Relaxed structures: Fm-3m Mg2Ge(110) on F-43m ZnTe(110)

1 cell of Mg2Ge(110) on 1 of ZnTe(110), with [1-10] along [1-10]; the film is strained by −4.0% and −4.0% in the plane and +2.0% along its normal. The learned potential PET-MAD placed the film on the substrate, for up to three pairs of terminations. DFT then relaxed up to 6 Å on each side of the interface, with the rest of the substrate held and the rest of the film rigid, and the same atoms of each slab alone.

The interface (10 Ge, 20 Mg, 9 Te and 9 Zn atoms), relaxed in r2SCAN+rVV10:
48
Lattice="4.303 0 0 0 6.0853 0 0 0 53.76" pbc="T T F"
Te 2.148 4.4 6.747
Zn 4.298 5.62 7.476
Zn 2.15 3.059 9.008
Te 4.3 1.528 9.113
Te 2.152 4.547 11.216
Zn 0.001 6.075 11.26
Te 0 1.521 13.382
Zn 2.151 3.043 13.382
Zn 0 0 15.534
Te 2.151 4.564 15.534
Te 0 1.521 17.686
Zn 2.151 3.043 17.686
Te 2.152 4.58 19.811
Zn 0.001 0.01 19.85
Zn 2.155 2.993 21.892
Te 0.003 1.513 22.008
Te 2.155 4.585 24.027
Zn 0.004 0.131 24.298
Mg 2.154 2.876 26.296
Ge 0.003 1.356 26.424
Mg 2.154 5.962 26.565
Mg 0.003 2.784 28.686
Ge 2.154 4.309 28.679
Mg 0.003 5.86 28.716
Ge 0.002 1.285 30.983
Mg 2.154 2.82 30.978
Mg 2.154 5.828 30.98
Mg 0.003 2.783 33.265
Ge 2.154 4.323 33.265
Mg 0.001 5.863 33.264
Ge 0.002 1.281 35.552
Mg 2.153 2.82 35.552
Mg 2.154 5.826 35.552
Mg 0.003 2.783 37.839
Ge 2.154 4.323 37.839
Mg 0.001 5.863 37.839
Ge 0.002 1.281 40.126
Mg 2.153 2.82 40.126
Mg 2.154 5.826 40.126
Mg 0.003 2.783 42.413
Ge 2.154 4.323 42.413
Mg 0.001 5.863 42.413
Ge 0.003 1.28 44.741
Mg 2.156 2.844 44.727
Mg 2.155 5.802 44.726
Mg 0.004 2.874 46.94
Mg 0.004 5.775 46.938
Ge 2.157 4.325 47.039

The strained slab of Fm-3m Mg2Ge(110) alone (10 Ge and 20 Mg atoms), relaxed in r2SCAN+rVV10:
30
Lattice="4.303 0 0 0 6.0853 0 0 0 34.56" pbc="T T F"
Ge 0 1.283 6.913
Mg 2.151 2.734 7.035
Mg 2.151 5.918 7.035
Ge 2.152 4.325 9.233
Mg 0 2.759 9.253
Mg 0 5.892 9.253
Ge 0 1.282 11.573
Mg 2.152 2.815 11.555
Mg 2.151 5.833 11.555
Mg 0.001 2.784 13.842
Ge 2.151 4.324 13.842
Mg 4.302 5.863 13.842
Ge 0 1.281 16.129
Mg 2.15 2.821 16.129
Mg 2.152 5.827 16.13
Mg 0.001 2.784 18.417
Ge 2.151 4.324 18.416
Mg 4.302 5.863 18.416
Ge 0 1.281 20.704
Mg 2.15 2.821 20.703
Mg 2.152 5.827 20.704
Mg 0.001 2.784 22.991
Ge 2.151 4.324 22.991
Mg 4.302 5.863 22.991
Ge 0.001 1.281 25.318
Mg 2.154 2.845 25.304
Mg 2.153 5.802 25.304
Mg 0.002 2.875 27.517
Mg 0.001 5.775 27.515
Ge 2.155 4.325 27.616
